Relaxed surfaces of La3Sn4 (Cmcm)

Miller indices refer to the conventional cell with roughly a = 4.7 Å, b = 11.7 Å, c = 15.8 Å. A slab's termination, or an adsorbate's site, needn't be the most stable one. Unless it was free, the lattice is the bulk crystal's, which may come from another functional.

A (010) slab (24 La and 32 Sn atoms), relaxed in r2SCAN:
56
Lattice="9.1582 0 0 0 15.9919 0 0 0 27.6199" pbc="T T F"
Sn 0 8.433 8.41
La 0 11.994 8.368
La 4.579 11.994 8.433
Sn 0 15.555 8.41
Sn 2.401 9.757 9.183
Sn 6.757 9.757 9.183
Sn 2.401 14.231 9.183
Sn 6.757 14.231 9.183
La 2.195 1.531 10.016
La 6.964 1.531 10.016
La 2.195 6.465 10.016
La 6.964 6.465 10.016
Sn 4.579 3.998 10.322
Sn 0 3.998 10.407
Sn 2.264 11.994 11.122
Sn 6.895 11.994 11.122
La 0 9.572 11.765
La 4.579 9.567 11.807
La 0 14.416 11.765
La 4.579 14.421 11.807
Sn 4.579 1.743 12.313
Sn 4.579 6.253 12.313
Sn 0 1.748 12.44
Sn 0 6.248 12.44
La 2.304 3.998 13.212
La 6.854 3.998 13.212
Sn 2.283 0 13.81
Sn 6.875 0 13.81
Sn 2.283 7.996 13.81
Sn 6.875 7.996 13.81
La 2.304 11.994 14.408
La 6.854 11.994 14.408
Sn 0 9.744 15.18
Sn 0 14.244 15.18
Sn 4.579 9.739 15.307
Sn 4.579 14.249 15.307
La 4.579 1.571 15.813
La 4.579 6.425 15.813
La 0 1.576 15.855
La 0 6.42 15.855
Sn 2.264 3.998 16.498
Sn 6.895 3.998 16.498
Sn 0 11.994 17.213
Sn 4.579 11.994 17.298
La 2.195 9.527 17.603
La 6.964 9.527 17.603
La 2.195 14.461 17.603
La 6.964 14.461 17.603
Sn 2.401 1.761 18.437
Sn 6.757 1.761 18.437
Sn 2.401 6.235 18.437
Sn 6.757 6.235 18.437
Sn 0 0.437 19.21
La 4.579 3.998 19.187
Sn 0 7.559 19.21
La 0 3.998 19.252

A (010) slab (12 La and 16 Sn atoms), relaxed in r2SCAN with the first 10 atoms held:
28
Lattice="4.5791 0 0 0 15.9919 0 0 0 27.0855" pbc="T T F"
La 0 9.547 11.758
La 0 14.441 11.758
Sn 0 1.723 12.408
Sn 0 6.273 12.408
La 2.29 3.998 13.276
Sn 2.29 0 13.81
Sn 2.29 7.996 13.81
La 2.29 11.994 14.344
Sn 0 9.719 15.212
Sn 0 14.269 15.212
Sn 0 8.384 8.215
La 0 11.994 8.221
Sn 0 15.604 8.215
Sn 2.29 9.855 9.129
Sn 2.29 14.133 9.129
La 2.29 1.507 10.011
La 2.29 6.489 10.011
Sn 0 3.998 10.465
Sn 2.29 11.994 11.152
La 0 1.567 15.841
La 0 6.429 15.841
Sn 2.29 3.998 16.59
Sn 0 11.994 17.3
La 2.29 9.555 17.542
La 2.29 14.433 17.542
Sn 2.29 1.718 18.391
Sn 2.29 6.278 18.391
La 0 3.998 19.159

A (114) slab (24 La and 32 Sn atoms), relaxed in r2SCAN with the first 28 atoms held:
56
Lattice="6.4126 0 0 0.1272 23.4194 0 0 0 26.0575" pbc="T T F"
La 2.171 20.326 10.741
Sn 2.244 0.313 10.907
Sn 5.92 8.565 11.025
La 3.679 3.374 11.396
La 1.136 11.454 11.438
Sn 1.143 14.796 11.428
Sn 6.413 5.46 11.568
Sn 3.27 17.17 11.568
La 2.734 7.546 11.741
Sn 5.397 19.543 11.709
La 5.404 22.885 11.699
Sn 0.492 2.355 12.112
Sn 4.169 10.607 12.23
La 4.369 14.013 12.396
La 0.536 17.201 13.662
Sn 0.736 20.607 13.828
Sn 4.285 5.44 13.946
La 2.044 0.249 14.316
Sn 5.92 11.671 14.349
La 5.913 8.329 14.359
Sn 4.778 2.335 14.489
Sn 1.635 14.045 14.489
Sn 3.762 16.418 14.63
La 3.769 19.76 14.619
La 1.099 4.421 14.662
Sn 5.397 22.65 15.032
Sn 2.534 7.482 15.151
La 2.734 10.888 15.317
Sn 3.836 3.298 8.037
La 3.751 0.019 8.067
Sn 1.316 11.818 8.05
La 5.367 6.34 8.612
Sn 1.214 8.995 8.678
La 2.824 14.64 8.651
Sn 3.036 17.915 8.677
Sn 0.738 22.729 8.7
La 0.535 2.646 8.816
La 4.413 10.739 8.905
Sn 5.179 20.421 8.917
Sn 2.177 5.472 9.089
Sn 5.894 13.76 9.173
La 6.184 17.204 9.501
La 5.134 14.011 16.556
Sn 5.424 17.455 16.884
Sn 2.6 2.323 16.969
Sn 6.138 10.794 17.141
La 4.242 5.149 17.241
La 0.492 20.476 17.152
La 5.823 1.455 17.446
Sn 4.167 8.486 17.358
Sn 1.869 13.3 17.381
La 2.081 16.575 17.406
Sn 3.69 22.22 17.379
Sn 0.941 4.497 18.021
La 1.026 7.776 17.99
Sn 3.589 19.397 18.007

A (021) slab (12 La and 16 Sn atoms), relaxed in r2SCAN with the first 11 atoms held:
28
Lattice="4.5791 0 0 2.2896 17.0769 0 0 0 28.6626" pbc="T T F"
Sn 4.579 8.898 12.665
La 2.29 6.374 12.904
La 4.579 0.646 13.429
Sn 2.29 3.08 13.444
Sn 4.579 11.685 13.623
Sn 2.29 13.791 14.331
Sn 4.579 15.897 15.04
Sn 4.579 7.425 15.218
La 2.29 9.86 15.233
La 4.579 4.131 15.759
Sn 2.29 1.608 15.998
La 4.579 15.807 7.816
Sn 4.579 1.058 7.954
Sn 4.579 12.12 9.144
Sn 2.29 13.864 9.102
La 2.29 2.031 10.191
Sn 2.29 16.594 10.393
La 2.29 11.034 11.312
Sn 4.579 4.086 11.836
La 4.579 14.522 11.864
Sn 2.29 6.457 16.845
La 4.579 13.044 16.758
La 2.29 16.563 17.253
Sn 2.29 11.059 18.274
La 4.579 8.501 18.504
Sn 2.29 13.809 19.178
Sn 2.29 9.569 20.72
La 4.579 11.951 20.724
